Relaxed structures: Ia-3 Dy2O3(110) on P-4m2 AlInAs2(112) [zincblende (110)]

2 cells of Dy2O3(110) on 3 of AlInAs2(112), with [001] along [20-1]; the film is strained by −3.7% and −4.1% in the plane and +3.8% along its normal. The learned potential PET-MAD placed the film on the substrate, for up to three pairs of terminations. DFT then relaxed up to 6 Å on each side of the interface, with the rest of the substrate held and the rest of the film rigid, and the same atoms of each slab alone.

The strained slab of Ia-3 Dy2O3(110) alone (80 Dy and 120 O atoms), relaxed in r2SCAN+rVV10:
200
Lattice="5.8546 8.3105 0 -11.7091 8.3105 0 0 0 32" pbc="T T F"
O -2.632 3.005 7.079
O -5.804 4.356 7.148
O 2.978 4.357 7.148
O -6.927 8.635 7.129
O 1.855 8.635 7.129
Dy -9.084 8.654 7.104
Dy -0.302 8.655 7.104
O -5.56 11.315 7.079
Dy -6.555 6.461 7.33
Dy 2.227 6.461 7.33
O -11.206 8.986 7.287
O -2.424 8.987 7.286
Dy -0.631 2.462 7.39
Dy -3.559 10.773 7.39
O -8.847 6.615 7.463
O -0.066 6.616 7.463
O -4.482 6.859 7.519
O 4.299 6.86 7.519
Dy -3.666 4.82 7.589
Dy -6.593 13.131 7.589
Dy -6.493 9.981 8.772
Dy 2.289 9.981 8.773
O 0.256 3.668 8.878
O -8.809 9.751 8.942
O -0.028 9.752 8.942
O -2.671 11.978 8.879
O -2.419 5.846 9.13
Dy -3.358 7.834 9.066
Dy 5.424 7.834 9.066
O -5.347 14.157 9.13
O -1.421 1.533 9.182
Dy 2.45 3.677 9.173
O -4.349 9.843 9.182
Dy -0.478 11.987 9.174
O -6.785 5.888 9.431
O 1.997 5.887 9.431
O -4.146 3.734 9.467
Dy -0.3 5.714 9.49
O -7.073 12.045 9.467
Dy -3.227 14.024 9.49
Dy -0.305 2.522 10.864
O -4.343 6.857 10.939
O 4.439 6.857 10.939
O -6.722 9.139 10.934
O 2.059 9.139 10.934
Dy -3.232 10.832 10.864
O -11.155 8.757 10.99
O -2.373 8.757 10.989
Dy -3.241 4.978 11.112
Dy -9.016 9.199 11.121
Dy -0.234 9.198 11.121
Dy -6.168 13.289 11.112
O -8.731 7.04 11.247
O 0.051 7.04 11.247
O 1.828 3.006 11.263
O -1.107 4.508 11.289
O -1.1 11.316 11.263
O -4.034 12.819 11.289
Dy -6.463 6.952 11.385
Dy 2.319 6.952 11.385
O -4.068 3.701 12.725
O -6.995 12.012 12.725
O -1.155 1.92 12.819
Dy -3.504 8.008 12.776
Dy 5.278 8.008 12.776
O -4.082 10.23 12.819
O -7.055 5.494 12.979
O 1.727 5.494 12.979
Dy -0.457 5.773 13.049
Dy -6.31 9.928 13.048
Dy 2.472 9.928 13.048
Dy -3.384 14.083 13.049
O -2.64 6.054 13.119
O -5.567 14.364 13.119
O -8.539 9.626 13.277
O 0.243 9.626 13.277
Dy -9.116 11.85 13.321
Dy -0.334 11.85 13.321
O -5.627 7.846 13.37
O 3.155 7.846 13.37
Dy -3.22 4.62 14.71
Dy -6.148 12.93 14.71
O 0.161 0.23 14.849
O -8.605 7.034 14.828
O 0.177 7.034 14.828
O -2.766 8.541 14.849
O -0.96 4.518 14.871
O -3.888 12.828 14.871
Dy -0.671 2.35 14.988
Dy -6.471 6.581 14.986
Dy 2.311 6.581 14.986
Dy -3.599 10.66 14.988
O -2.946 2.43 15.128
O 1.466 2.794 15.102
O -5.339 4.715 15.144
O -5.873 10.741 15.128
O -1.462 11.105 15.102
O -8.267 13.025 15.144
Dy -9.393 9.008 15.263
Dy -0.612 9.008 15.263
Dy -0.644 5.838 16.649
O -5.573 7.806 16.602
O 3.209 7.806 16.602
Dy -3.571 14.149 16.649
O -2.928 5.645 16.693
O -5.855 13.955 16.693
Dy 2.47 3.698 16.926
Dy -3.382 7.85 16.925
Dy 5.4 7.85 16.925
O -8.251 10.04 16.86
O 0.531 10.04 16.86
Dy -0.457 12.009 16.926
O -7.299 5.666 16.993
O 1.483 5.666 16.993
O -0.912 1.748 17.157
O -9.975 7.896 17.248
O -1.193 7.896 17.248
Dy -6.122 9.862 17.2
Dy 2.66 9.862 17.2
O -3.839 10.058 17.157
Dy -6.154 6.697 18.589
Dy 2.628 6.696 18.589
O 1.499 2.678 18.707
O -5.305 4.598 18.748
O -0.893 4.961 18.723
O -1.428 10.988 18.707
O -8.233 12.909 18.748
O -3.821 13.271 18.723
Dy -3.168 5.042 18.862
Dy -9.078 9.122 18.864
Dy -0.296 9.122 18.864
Dy -6.096 13.353 18.862
O -2.879 2.873 18.98
O -4 7.163 19.003
O 4.782 7.163 19.003
O -6.943 8.668 19.023
O 1.838 8.668 19.023
O -5.806 11.184 18.98
Dy -0.621 2.771 19.141
Dy -3.549 11.082 19.141
Dy 2.351 3.862 20.543
O -9.939 7.854 20.466
O -1.157 7.854 20.466
Dy -0.576 12.173 20.543
O -7.005 6.077 20.579
O 1.777 6.077 20.579
O -1.206 1.334 20.743
O -4.133 9.645 20.743
Dy -0.461 5.763 20.794
Dy -6.307 9.947 20.799
Dy 2.475 9.947 20.799
Dy -3.388 14.073 20.794
O -8.493 10.216 20.857
O 0.289 10.216 20.857
O 0.223 3.675 21.141
O -2.691 5.456 21.063
Dy -3.263 7.679 21.052
O -2.705 11.986 21.141
O -5.618 13.767 21.063
Dy -6.191 15.989 21.052
Dy -9.055 8.803 22.464
Dy -0.274 8.803 22.464
O -2.768 2.88 22.623
O -5.678 4.392 22.624
O -6.814 8.671 22.58
O 1.968 8.671 22.58
O -5.696 11.191 22.623
O -8.605 12.702 22.624
Dy -0.639 2.44 22.816
Dy -6.498 6.519 22.768
Dy 2.283 6.519 22.768
Dy -3.567 10.751 22.816
O -8.807 6.578 22.861
O -0.025 6.578 22.861
O -4.345 6.946 22.908
O 4.437 6.946 22.908
O -11.202 8.876 22.874
O -2.42 8.876 22.874
Dy -3.487 4.863 23.198
Dy -6.414 13.174 23.198
O 0.257 3.717 24.325
O -2.671 12.028 24.325
O -8.802 9.817 24.386
O -0.02 9.817 24.386
Dy -6.54 10.042 24.37
Dy 2.242 10.042 24.37
Dy -3.333 7.912 24.529
Dy 5.449 7.912 24.529
Dy 2.499 3.683 24.607
Dy -0.429 11.994 24.607
O -1.564 1.32 24.775
Dy -0.186 5.688 24.811
O -2.309 6.033 24.771
O -4.492 9.63 24.775
Dy -3.113 13.999 24.811
O -5.237 14.343 24.771
O -4.167 3.713 24.942
O -6.811 5.923 24.889
O 1.971 5.923 24.889
O -7.094 12.024 24.942

The interface (33 Al, 66 As, 80 Dy, 33 In and 120 O atoms), relaxed in r2SCAN+rVV10:
332
Lattice="5.8546 8.3105 0 -11.7091 8.3105 0 0 0 56" pbc="T T F"
As -1.545 1.824 7.228
As -7.4 10.134 7.228
As -1.545 10.134 7.228
As -7.604 6.201 7.402
As -1.749 6.201 7.402
As 4.106 6.201 7.402
In -0.42 4.046 7.99
Al -6.288 8.14 8.034
Al -0.433 8.14 8.034
Al 5.421 8.14 8.034
In -6.275 12.356 7.99
In -0.421 12.356 7.99
In -8.762 10.237 9.506
In -2.907 10.237 9.506
In 2.947 10.237 9.506
Al -2.927 6.101 9.559
Al 2.928 6.101 9.559
As -10.25 8.08 9.553
As -4.395 8.08 9.553
As 1.459 8.08 9.553
Al -2.927 14.411 9.559
As -4.373 4.103 9.746
As 1.482 4.103 9.746
As -4.373 12.414 9.746
As -7.334 6.022 11.593
As -1.48 6.022 11.593
As -7.334 14.332 11.593
Al -0.013 4.028 11.723
In -5.879 8.201 11.729
In -0.025 8.201 11.729
Al -5.868 12.339 11.723
Al -0.013 12.339 11.723
In -5.879 16.512 11.729
As -1.504 2.053 11.762
As -7.359 10.363 11.762
As -1.504 10.363 11.762
As -4.391 3.958 13.688
As 1.464 3.957 13.688
As -4.391 12.268 13.688
In -2.927 6.125 13.777
In 2.927 6.125 13.777
Al -8.782 10.28 13.777
Al -2.927 10.28 13.777
Al 2.927 10.28 13.777
In -2.927 14.435 13.777
As -10.245 8.292 13.866
As -4.391 8.292 13.866
As 1.464 8.292 13.866
As -1.464 1.895 15.765
As -7.318 10.206 15.765
As -1.464 10.206 15.765
In 0 4.063 15.854
As -7.318 6.23 15.944
As -1.464 6.23 15.944
Al -5.855 8.218 15.854
Al 0 8.218 15.854
In -5.855 12.373 15.854
In 0 12.373 15.854
As -7.318 14.541 15.944
Al -5.855 16.529 15.854
As -10.246 8.144 17.843
As -4.391 8.144 17.843
As 1.464 8.144 17.843
Al -2.927 6.156 17.932
Al 2.927 6.156 17.932
In -8.782 10.311 17.932
In -2.927 10.311 17.932
In 2.927 10.311 17.932
Al -2.927 14.466 17.932
As -4.391 4.168 18.021
As 1.464 4.168 18.021
As -4.391 12.478 18.021
As -7.318 6.081 19.921
As -1.464 6.081 19.921
As -7.318 14.392 19.921
Al 0 4.093 20.01
In -5.855 8.249 20.01
In 0 8.249 20.01
Al -5.855 12.404 20.01
Al 0 12.404 20.01
In -5.855 16.559 20.01
As -1.464 2.106 20.099
As -7.318 10.416 20.099
As -1.464 10.416 20.099
As -4.391 4.019 21.998
As 1.464 4.019 21.998
As -4.391 12.33 21.998
In -2.927 6.187 22.087
In 2.927 6.187 22.087
Al -8.782 10.342 22.087
Al -2.927 10.342 22.087
Al 2.927 10.342 22.087
In -2.927 14.497 22.087
As -10.246 8.354 22.176
As -4.391 8.354 22.176
As 1.464 8.354 22.176
As -1.506 1.954 24.125
Al 5.819 8.282 24.121
As -1.482 10.241 24.077
As -7.322 10.256 24.058
In -5.891 12.444 24.116
In -0.007 12.402 24.133
In -0.005 4.115 24.181
As -7.274 6.303 24.219
Al -5.82 8.292 24.193
Al 0.001 8.261 24.17
As -1.478 6.284 24.268
As 4.341 6.293 24.302
As -10.201 8.24 26.059
Al -8.714 6.273 26.21
As 1.417 8.161 26.221
In -8.771 10.442 26.232
As -4.283 12.591 26.196
As -4.337 4.195 26.293
Al -2.918 6.23 26.29
As -4.431 8.183 26.255
In -2.939 10.335 26.265
As 1.399 4.228 26.387
Al 2.897 6.191 26.356
In 2.927 10.291 26.369
Al -0.466 12.429 27.646
Al -6.17 12.543 27.665
In 5.501 8.277 27.815
In -0.423 8.286 28.108
As -7.496 6.127 28.324
Al -0.124 4.013 28.352
As -1.756 6.031 28.433
In -6.001 8.337 28.405
As -7.335 10.618 28.368
As 4.224 6.097 28.49
As -1.64 10.511 28.545
As -1.594 2.076 28.657
O 0.669 4.062 29.896
O -5.169 8.639 30.34
O 0.288 10.1 30.889
Dy 2.692 3.895 31.013
Dy -0.182 5.82 31.02
O -8.48 10.126 30.991
O -2.719 11.922 31.017
Dy -3.167 14.04 30.951
O -10.094 7.608 31.106
O -1.142 7.695 31.209
Dy -3.282 7.905 31.171
O 3.259 8.301 31.214
Dy -0.439 12.137 31.159
Dy 5.309 7.824 31.253
Dy -6.396 10.236 31.391
Dy 2.344 10.227 31.394
O -6.888 12.408 31.412
O -4.138 4.13 31.456
O -7.039 5.939 31.584
O 1.729 5.744 31.808
Dy -9.374 9.095 32.618
Dy -0.569 9.19 32.71
O -4 6.769 32.843
O 0.05 0.899 32.853
O -1.034 5.123 32.877
O -2.864 9.205 32.853
O -3.983 13.551 32.975
O -6.922 15.007 32.973
O 2 3.041 33.103
Dy -6.153 7.083 33.144
Dy 2.64 7.214 33.083
O -7.178 8.972 33.115
Dy -3.157 11.405 33.053
O -2.347 2.651 33.218
Dy -0.213 3.058 33.169
O 1.516 9.094 33.247
O -5.281 10.92 33.232
O -0.881 11.368 33.199
Dy -3.232 4.713 33.31
Dy -6.116 13.016 33.358
O -7.022 5.938 34.733
Dy -3.158 7.935 34.719
Dy -6.079 16.229 34.737
O 1.746 5.944 34.754
O -9.649 8.134 34.759
O -0.886 8.111 34.762
O -4.356 3.731 34.953
Dy -0.436 5.927 35.008
Dy -6.309 10.028 35.003
Dy 2.48 10.058 35.015
O -7.286 12.002 34.954
Dy -3.378 14.214 35.027
O -5.29 8.068 35.091
O 3.495 8.099 35.094
O -0.003 3.66 35.222
Dy 2.308 3.888 35.257
O -2.638 5.882 35.309
O -2.913 12.011 35.259
Dy -0.635 12.184 35.295
O -5.565 14.19 35.363
Dy -6.454 7.05 36.675
Dy 2.328 7.05 36.675
O -0.005 0.476 36.809
O -2.397 2.759 36.794
O -2.932 8.786 36.809
O -7.302 9.149 36.835
O 1.48 9.149 36.835
O -5.324 11.069 36.794
Dy -9.439 8.705 36.949
Dy -0.657 8.705 36.949
Dy -3.53 4.625 36.95
Dy -6.457 12.935 36.95
O -5.664 5.079 37.11
O 3.118 5.079 37.11
O -8.607 6.584 37.089
O 0.175 6.584 37.089
O -9.728 10.874 37.066
O -0.947 10.874 37.066
Dy -0.277 2.665 37.227
Dy -3.204 10.976 37.227
O -2.685 5.89 38.566
Dy -6.176 9.894 38.616
Dy 2.606 9.894 38.616
O -5.612 14.2 38.566
O -5.598 7.672 38.66
O 3.184 7.672 38.66
O 0.302 4.098 38.82
O -2.625 12.408 38.82
Dy 2.486 3.819 38.889
Dy -3.37 7.973 38.888
Dy 5.412 7.973 38.888
Dy -0.441 12.129 38.889
O -4.113 3.538 38.959
O -7.04 11.848 38.959
O -9.923 8.276 39.117
O -1.141 8.276 39.117
O -1.126 1.745 39.211
Dy -0.564 6.052 39.161
O -4.053 10.056 39.211
Dy -3.491 14.363 39.161
Dy -3.532 4.972 40.55
Dy -6.46 13.283 40.55
O -5.793 5.074 40.712
O 2.989 5.074 40.712
O -6.914 9.361 40.689
O 1.868 9.361 40.689
O -9.857 10.868 40.668
O -1.075 10.868 40.668
Dy -0.282 3.01 40.827
Dy -6.082 7.242 40.828
Dy 2.7 7.242 40.828
Dy -3.209 11.321 40.827
O -8.218 6.797 40.943
O 0.563 6.797 40.943
O -1.414 4.877 40.984
O -3.807 7.161 40.969
O 4.975 7.161 40.969
O -4.341 13.187 40.984
Dy -9.069 8.894 41.103
Dy -0.287 8.894 41.103
O -1.18 1.785 42.443
O -4.107 10.096 42.443
O -3.825 3.947 42.533
Dy -9.036 12.064 42.49
Dy -0.254 12.064 42.49
O -6.752 12.257 42.533
O -10.211 7.862 42.701
O -1.429 7.862 42.701
O 0.546 3.925 42.833
Dy -0.441 5.893 42.767
Dy -6.298 10.052 42.766
Dy 2.484 10.051 42.766
O -2.381 12.236 42.833
Dy -3.368 14.204 42.767
O -5.841 7.844 42.997
O 2.94 7.844 42.997
Dy -3.558 8.04 43.04
Dy 5.224 8.04 43.04
O -8.487 10.006 43.089
O 0.294 10.006 43.089
Dy -0.616 2.879 44.438
Dy -3.543 11.19 44.438
O -8.254 6.93 44.533
O 0.528 6.93 44.533
O -5.865 4.648 44.551
O 2.917 4.648 44.551
O -1.46 4.989 44.565
O -4.387 13.299 44.565
Dy -3.588 4.544 44.693
Dy -9.393 8.797 44.714
Dy -0.611 8.797 44.714
Dy -6.516 12.855 44.693
O -3.881 6.716 44.834
O -6.808 15.027 44.834
O 0.178 0.909 44.875
O -2.774 2.402 44.882
O -2.749 9.22 44.875
O -5.701 10.713 44.882
Dy -6.123 6.833 44.957
Dy 2.658 6.833 44.957
Dy -0.345 5.763 46.343
Dy -3.272 14.073 46.343
O 0.251 3.541 46.394
O -8.535 10.07 46.357
O 0.247 10.07 46.357
O -2.676 11.851 46.394
O -5.566 8.239 46.627
O 3.216 8.239 46.627
Dy 2.49 3.842 46.653
O -9.953 7.723 46.701
O -1.171 7.723 46.701
Dy -3.353 7.971 46.749
Dy 5.429 7.971 46.749
Dy -0.437 12.152 46.653
O -4.032 4.168 46.879
O -7.005 5.917 46.942
O 1.777 5.917 46.942
O -6.96 12.479 46.879
Dy -6.4 10.214 47.051
Dy 2.382 10.214 47.051
O 0.114 1.034 48.306
Dy -9.406 9.255 48.252
O -2.813 9.344 48.306
Dy -0.624 9.255 48.252
O -1.071 5.245 48.382
Dy -6.182 7.167 48.439
Dy 2.6 7.167 48.439
O -3.998 13.555 48.382
Dy -0.204 3.125 48.51
O -4.122 6.687 48.545
O 4.66 6.687 48.545
Dy -3.131 11.435 48.51
O -2.379 2.776 48.718
O 2.028 3.121 48.679
Dy -3.089 4.806 48.725
O -5.306 11.087 48.718
O -0.9 11.432 48.679
Dy -6.017 13.116 48.725
O -7.36 8.863 48.756
O 1.422 8.863 48.756

The strained slab of Ia-3 Dy2O3(110) alone (80 Dy and 120 O atoms), relaxed in r2SCAN+rVV10:
200
Lattice="5.8546 8.3105 0 -11.7091 8.3105 0 0 0 32" pbc="T T F"
O 0.237 3.547 7.139
O -8.528 10.118 7.063
O 0.255 10.12 7.063
O -2.689 11.859 7.138
Dy -0.285 5.666 7.21
O -5.421 8.441 7.237
O 3.36 8.44 7.238
Dy -3.212 13.977 7.21
O -10.067 7.574 7.265
O -1.285 7.574 7.263
Dy 2.507 3.811 7.421
Dy -0.42 12.123 7.422
Dy -3.412 7.899 7.493
Dy 5.371 7.903 7.493
O -4.09 4.162 7.625
O -7.019 12.471 7.625
O -7.08 5.912 7.725
O 1.701 5.911 7.724
Dy -6.474 10.243 7.651
Dy 2.308 10.243 7.651
Dy -9.379 9.083 8.803
Dy -0.598 9.083 8.801
O 0.078 0.879 9.099
O -1.049 5.215 9.149
O -4.013 6.729 9.14
O -2.85 9.188 9.097
O -3.976 13.525 9.149
O -6.939 15.04 9.138
Dy -0.228 3.058 9.247
Dy -6.157 7.203 9.206
Dy 2.625 7.203 9.204
Dy -3.156 11.368 9.246
O -2.361 2.651 9.431
O 2.051 2.989 9.391
O -7.271 9.072 9.379
O 1.511 9.072 9.378
O -5.289 10.962 9.431
O -0.876 11.299 9.391
Dy -3.219 4.721 9.552
Dy -6.147 13.032 9.551
O -7.019 5.958 10.868
O 1.763 5.958 10.868
O -9.661 8.118 10.942
O -0.879 8.119 10.942
Dy -3.163 7.922 10.951
Dy -6.091 16.232 10.951
O -4.363 3.723 11.152
Dy -0.43 5.915 11.213
Dy -6.316 10.052 11.211
Dy 2.465 10.051 11.211
O -7.29 12.034 11.151
Dy -3.358 14.224 11.213
O -5.311 8.095 11.256
O 3.471 8.095 11.256
O 0.011 3.694 11.427
O -2.917 12.004 11.426
Dy 2.288 3.894 11.47
O -2.633 5.879 11.536
Dy -0.639 12.204 11.47
O -5.561 14.19 11.536
Dy -6.455 7.059 12.863
Dy 2.327 7.059 12.863
O -0.006 0.484 12.997
O -2.398 2.767 12.982
O -2.934 8.795 12.997
O -7.303 9.158 13.023
O 1.478 9.158 13.023
O -5.326 11.078 12.982
Dy -3.531 4.633 13.138
Dy -9.44 8.713 13.137
Dy -0.658 8.713 13.137
Dy -6.458 12.944 13.138
O -5.665 5.088 13.298
O 3.117 5.088 13.298
O -8.608 6.593 13.277
O 0.173 6.593 13.277
O -9.73 10.883 13.254
O -0.948 10.883 13.254
Dy -0.278 2.674 13.415
Dy -3.205 10.985 13.415
O -2.687 5.899 14.754
O -5.599 7.68 14.848
O 3.183 7.68 14.848
Dy -6.177 9.903 14.804
Dy 2.604 9.903 14.804
O -5.614 14.209 14.754
O 0.301 4.107 15.008
O -2.626 12.417 15.008
O -4.114 3.547 15.148
Dy 2.485 3.828 15.077
Dy -3.371 7.982 15.076
Dy 5.411 7.982 15.076
O -7.042 11.857 15.148
Dy -0.443 12.138 15.077
Dy -0.565 6.061 15.349
O -9.924 8.285 15.305
O -1.142 8.285 15.305
Dy -3.493 14.371 15.349
O -1.127 1.754 15.399
O -4.054 10.064 15.399
Dy -3.534 4.981 16.738
Dy -6.461 13.291 16.738
O -5.794 5.083 16.9
O 2.988 5.083 16.9
O -6.915 9.37 16.877
O 1.867 9.37 16.877
O -9.858 10.877 16.856
O -1.076 10.877 16.856
Dy -0.283 3.019 17.015
Dy -6.083 7.25 17.016
Dy 2.699 7.25 17.016
Dy -3.211 11.329 17.015
O -8.22 6.806 17.131
O 0.562 6.806 17.131
O -1.415 4.885 17.172
O -3.808 7.17 17.157
O 4.974 7.17 17.157
O -4.342 13.196 17.172
Dy -9.07 8.903 17.291
Dy -0.288 8.903 17.291
O -1.181 1.794 18.631
O -4.108 10.105 18.631
O -3.826 3.956 18.721
Dy -9.037 12.073 18.678
Dy -0.256 12.073 18.678
O -6.754 12.266 18.721
O -10.212 7.87 18.889
O -1.43 7.87 18.889
O 0.545 3.934 19.021
Dy -0.442 5.902 18.955
Dy -6.299 10.06 18.954
Dy 2.483 10.06 18.954
O -2.382 12.244 19.021
Dy -3.369 14.213 18.955
O -5.843 7.853 19.185
O 2.939 7.853 19.185
Dy -3.559 8.049 19.228
Dy 5.223 8.049 19.228
O -8.489 10.015 19.277
O 0.293 10.015 19.277
Dy -0.617 2.888 20.626
Dy -3.545 11.199 20.626
O -5.866 4.657 20.739
O 2.915 4.657 20.739
O -8.255 6.939 20.721
O 0.527 6.939 20.721
O -1.461 4.998 20.753
O -4.389 13.308 20.753
Dy -3.59 4.553 20.881
Dy -9.394 8.806 20.902
Dy -0.612 8.806 20.902
Dy -6.517 12.864 20.881
O -3.882 6.725 21.022
O -6.809 15.036 21.022
O 0.177 0.918 21.063
O -2.775 2.411 21.07
Dy -6.125 6.842 21.145
Dy 2.657 6.842 21.145
O -2.75 9.229 21.063
O -5.702 10.721 21.07
Dy -0.346 5.772 22.531
O -8.536 10.079 22.544
O 0.246 10.079 22.544
Dy -3.273 14.082 22.531
O 0.25 3.55 22.582
O -2.678 11.86 22.582
Dy 2.489 3.851 22.841
O -5.567 8.247 22.814
O 3.214 8.247 22.814
Dy -0.439 12.161 22.841
O -9.954 7.731 22.889
O -1.172 7.731 22.889
Dy -3.354 7.98 22.937
Dy 5.428 7.98 22.937
O -4.034 4.177 23.067
O -7.006 5.926 23.13
O 1.776 5.926 23.13
O -6.961 12.487 23.067
Dy -6.402 10.223 23.239
Dy 2.38 10.223 23.239
Dy -9.407 9.264 24.44
Dy -0.625 9.264 24.44
O 0.113 1.043 24.494
O -2.815 9.353 24.494
O -1.072 5.254 24.57
Dy -6.183 7.176 24.627
Dy 2.599 7.176 24.627
O -4 13.564 24.57
Dy -0.205 3.134 24.698
O -4.124 6.695 24.733
O 4.658 6.695 24.733
Dy -3.133 11.444 24.698
O -2.38 2.785 24.905
O 2.027 3.13 24.866
Dy -3.091 4.814 24.913
O -7.361 8.872 24.944
O 1.421 8.872 24.944
O -5.308 11.095 24.905
O -0.901 11.441 24.866
Dy -6.018 13.125 24.913
